Relaxed structures: Fd-3m Ge(110) on I41/amd Mg2NF(001)

3 cells of Ge(110) on 4 of Mg2NF(001), with [001] along [110]; the film is strained by +3.9% and −2.1% in the plane and −0.8% along its normal. The learned potential PET-MAD placed the film on the substrate, for up to three pairs of terminations. DFT then relaxed up to 6 Å on each side of the interface, with the rest of the substrate held and the rest of the film rigid, and the same atoms of each slab alone.

The interface (F32Ge66H6Mg64N32), relaxed in r2SCAN+rVV10:
200
Lattice="4.1561 4.1561 0 -8.3123 8.3123 0 0 0 56" pbc="T T F"
Mg 2.074 2.078 7.305
Mg -2.082 6.234 7.305
Mg 2.074 6.234 7.305
Mg -2.082 10.39 7.305
F -0.002 2.078 7.367
F -4.158 6.234 7.367
F -0.002 6.234 7.367
F -4.158 10.39 7.367
N -2.082 4.156 7.636
N 2.074 4.156 7.636
N -6.238 8.312 7.636
N -2.082 8.312 7.636
Mg -0.003 4.154 7.894
Mg 4.153 4.154 7.894
Mg -4.159 8.31 7.894
Mg -0.003 8.31 7.894
Mg -2.08 4.155 9.733
Mg 2.076 4.155 9.733
Mg -6.236 8.312 9.733
Mg -2.08 8.312 9.733
N -0.002 4.156 10.109
N 4.155 4.156 10.109
N -4.158 8.312 10.109
N -0.002 8.312 10.109
F 2.077 2.076 10.165
F -2.08 6.233 10.165
F 2.077 6.233 10.165
F -2.079 10.389 10.165
Mg -0.002 2.077 10.498
Mg -4.158 6.234 10.498
Mg -0.002 6.234 10.498
Mg -4.158 10.39 10.498
Mg 0 0 12.24
Mg -4.156 4.156 12.24
Mg 0 4.156 12.24
Mg -4.156 8.312 12.24
N 0 2.078 12.609
F -2.078 4.156 12.609
F 2.078 4.156 12.609
N -4.156 6.234 12.609
N 0 6.234 12.609
F -6.234 8.312 12.609
F -2.078 8.312 12.609
N -4.156 10.39 12.609
Mg -2.078 2.078 12.977
Mg 2.078 2.078 12.977
Mg -6.234 6.234 12.977
Mg -2.078 6.234 12.977
Mg 0 2.078 14.736
Mg -4.156 6.234 14.736
Mg 0 6.234 14.736
Mg -4.156 10.39 14.736
F 0 0 15.105
N -2.078 2.078 15.105
N 2.078 2.078 15.105
F -4.156 4.156 15.105
F 0 4.156 15.105
N -6.234 6.234 15.105
N -2.078 6.234 15.105
F -4.156 8.312 15.105
Mg -2.078 4.156 15.474
Mg 2.078 4.156 15.474
Mg -6.234 8.312 15.474
Mg -2.078 8.312 15.474
Mg -2.078 2.078 17.233
Mg 2.078 2.078 17.233
Mg -6.234 6.234 17.233
Mg -2.078 6.234 17.233
F 0 2.078 17.602
N -2.078 4.156 17.602
N 2.078 4.156 17.602
F -4.156 6.234 17.602
F 0 6.234 17.602
N -6.234 8.312 17.602
N -2.078 8.312 17.602
F -4.156 10.39 17.602
Mg 0 0 17.971
Mg -4.156 4.156 17.971
Mg 0 4.156 17.971
Mg -4.156 8.312 17.971
Mg -2.078 4.156 19.73
Mg 2.078 4.156 19.73
Mg -6.234 8.312 19.73
Mg -2.078 8.312 19.73
N 0 0 20.099
F -2.078 2.078 20.099
F 2.078 2.078 20.099
N -4.156 4.156 20.099
N 0 4.156 20.099
F -6.234 6.234 20.099
F -2.078 6.234 20.099
N -4.156 8.312 20.099
Mg 0 2.078 20.467
Mg -4.156 6.234 20.467
Mg 0 6.234 20.467
Mg -4.156 10.39 20.467
Mg -4.145 8.297 22.192
Mg -4.144 4.179 22.278
Mg 0.001 4.178 22.307
Mg -4.16 12.447 22.304
F -2.066 8.324 22.38
F -2.04 4.162 22.495
N -4.15 6.266 22.513
F -6.276 8.313 22.508
N 0.069 6.231 22.587
N -4.227 10.364 22.6
N -0.001 2.077 22.661
Mg -2.068 2.181 22.869
Mg -2.072 6.261 22.879
Mg -6.251 10.298 22.873
Mg -2.071 10.374 22.858
F 2.103 4.148 22.951
F -4.01 4.139 24.598
Mg -4.157 6.27 24.633
F 0.101 4.14 24.706
F -0.026 0.03 24.773
Mg -0.068 6.253 24.781
Mg -4.088 10.332 24.767
Mg -0.004 2.115 24.911
N -2.119 6.325 24.926
N -2.044 10.341 24.885
Mg 2.096 4.162 25.025
F -4.243 8.337 25.151
Mg -2.029 8.34 25.37
N -2.06 2.074 25.504
N 2.084 2.091 25.477
Mg -6.218 8.116 25.656
Mg -2.237 4.411 25.773
Ge 2.45 2.814 27.364
Ge 1.836 5.459 27.378
Ge -0.6 5.555 27.673
Ge -0.566 8.03 27.722
Ge -3.392 11.039 27.659
Ge -2.838 8.733 28.217
Ge 1.309 1.939 29.466
Ge -1.129 2.195 29.472
Ge -4.266 7.388 29.645
Ge -1.383 4.615 29.729
Ge -3.808 4.981 29.724
Ge -6.68 7.838 29.727
Ge 2.329 2.921 31.547
Ge 2.06 5.349 31.554
Ge -0.744 8.105 31.645
Ge -3.162 8.485 31.616
Ge -0.367 5.681 31.662
Ge -3.551 10.909 31.653
Ge 1.339 1.889 33.599
Ge -1.091 2.229 33.599
Ge -1.432 4.66 33.599
Ge -3.862 5 33.599
Ge -4.202 7.431 33.599
Ge -6.632 7.77 33.599
Ge 2.372 2.921 35.584
Ge 2.032 5.353 35.584
Ge -0.398 5.692 35.584
Ge -0.739 8.123 35.584
Ge -3.169 8.463 35.584
Ge -3.51 10.894 35.584
Ge 1.339 1.889 37.568
Ge -1.091 2.229 37.568
Ge -1.432 4.66 37.568
Ge -3.862 5 37.568
Ge -4.202 7.431 37.568
Ge -6.632 7.77 37.568
Ge 2.372 2.921 39.553
Ge 2.032 5.353 39.553
Ge -0.398 5.692 39.553
Ge -0.739 8.123 39.553
Ge -3.169 8.463 39.553
Ge -3.51 10.894 39.553
Ge 1.339 1.889 41.537
Ge -1.091 2.229 41.537
Ge -1.432 4.66 41.537
Ge -3.862 5 41.537
Ge -4.202 7.431 41.537
Ge -6.632 7.77 41.537
Ge 2.375 2.918 43.52
Ge 2.037 5.351 43.52
Ge -0.396 5.689 43.52
Ge -0.734 8.122 43.52
Ge -3.166 8.46 43.52
Ge -3.504 10.892 43.52
Ge 1.341 1.882 45.501
Ge -1.084 2.226 45.503
Ge -1.429 4.653 45.501
Ge -3.855 4.997 45.503
Ge -4.2 7.423 45.501
Ge -6.626 7.768 45.503
Ge 2.397 2.935 47.435
Ge 2.018 5.327 47.438
Ge -0.373 5.706 47.435
Ge -0.753 8.098 47.438
Ge -3.144 8.476 47.435
Ge -3.524 10.868 47.438
H -1.534 1.776 48.718
H 1.789 2.331 48.715
H -4.304 4.546 48.718
H -0.981 5.102 48.715
H -7.075 7.317 48.718
H -3.752 7.872 48.715

The strained slab of Fd-3m Ge(110) alone (Ge66H6), relaxed in r2SCAN+rVV10:
72
Lattice="4.1561 4.1561 0 -8.3123 8.3123 0 0 0 34.56" pbc="T T F"
Ge 2.26 2.826 6.657
Ge -0.511 5.597 6.657
Ge -3.282 8.367 6.657
Ge 1.754 5.091 7.42
Ge -1.017 7.861 7.42
Ge -3.788 10.632 7.42
Ge 1.376 1.942 8.849
Ge -1.395 4.713 8.849
Ge -4.165 7.484 8.849
Ge -1.043 2.294 8.88
Ge -3.814 5.065 8.88
Ge -6.584 7.836 8.88
Ge 2.38 2.946 10.86
Ge 2.039 5.377 10.869
Ge -0.391 5.717 10.86
Ge -0.731 8.147 10.869
Ge -3.162 8.488 10.86
Ge -3.502 10.918 10.869
Ge 1.356 1.923 12.854
Ge -1.074 2.262 12.854
Ge -1.415 4.694 12.854
Ge -3.845 5.033 12.854
Ge -4.186 7.464 12.854
Ge -6.615 7.804 12.854
Ge 2.389 2.955 14.838
Ge 2.049 5.386 14.838
Ge -0.381 5.726 14.838
Ge -0.722 8.157 14.838
Ge -3.152 8.496 14.838
Ge -3.493 10.928 14.838
Ge 1.356 1.923 16.823
Ge -1.074 2.262 16.823
Ge -1.415 4.694 16.823
Ge -3.845 5.033 16.823
Ge -4.186 7.464 16.823
Ge -6.615 7.804 16.823
Ge 2.389 2.955 18.808
Ge 2.049 5.386 18.808
Ge -0.381 5.726 18.808
Ge -0.722 8.157 18.808
Ge -3.152 8.496 18.808
Ge -3.493 10.928 18.808
Ge 1.356 1.923 20.792
Ge -1.074 2.262 20.792
Ge -1.415 4.694 20.792
Ge -3.845 5.033 20.792
Ge -4.186 7.464 20.792
Ge -6.615 7.804 20.792
Ge 2.392 2.952 22.775
Ge 2.054 5.384 22.775
Ge -0.379 5.722 22.775
Ge -0.717 8.155 22.775
Ge -3.149 8.493 22.775
Ge -3.487 10.926 22.775
Ge 1.358 1.915 24.756
Ge -1.067 2.26 24.758
Ge -1.412 4.686 24.756
Ge -3.838 5.03 24.758
Ge -4.183 7.457 24.756
Ge -6.609 7.801 24.758
Ge 2.414 2.968 26.69
Ge 2.035 5.36 26.693
Ge -0.356 5.739 26.69
Ge -0.736 8.131 26.693
Ge -3.127 8.51 26.69
Ge -3.507 10.902 26.693
H -1.517 1.809 27.973
H 1.806 2.364 27.97
H -4.287 4.58 27.973
H -0.964 5.135 27.97
H -7.058 7.351 27.973
H -3.735 7.906 27.97
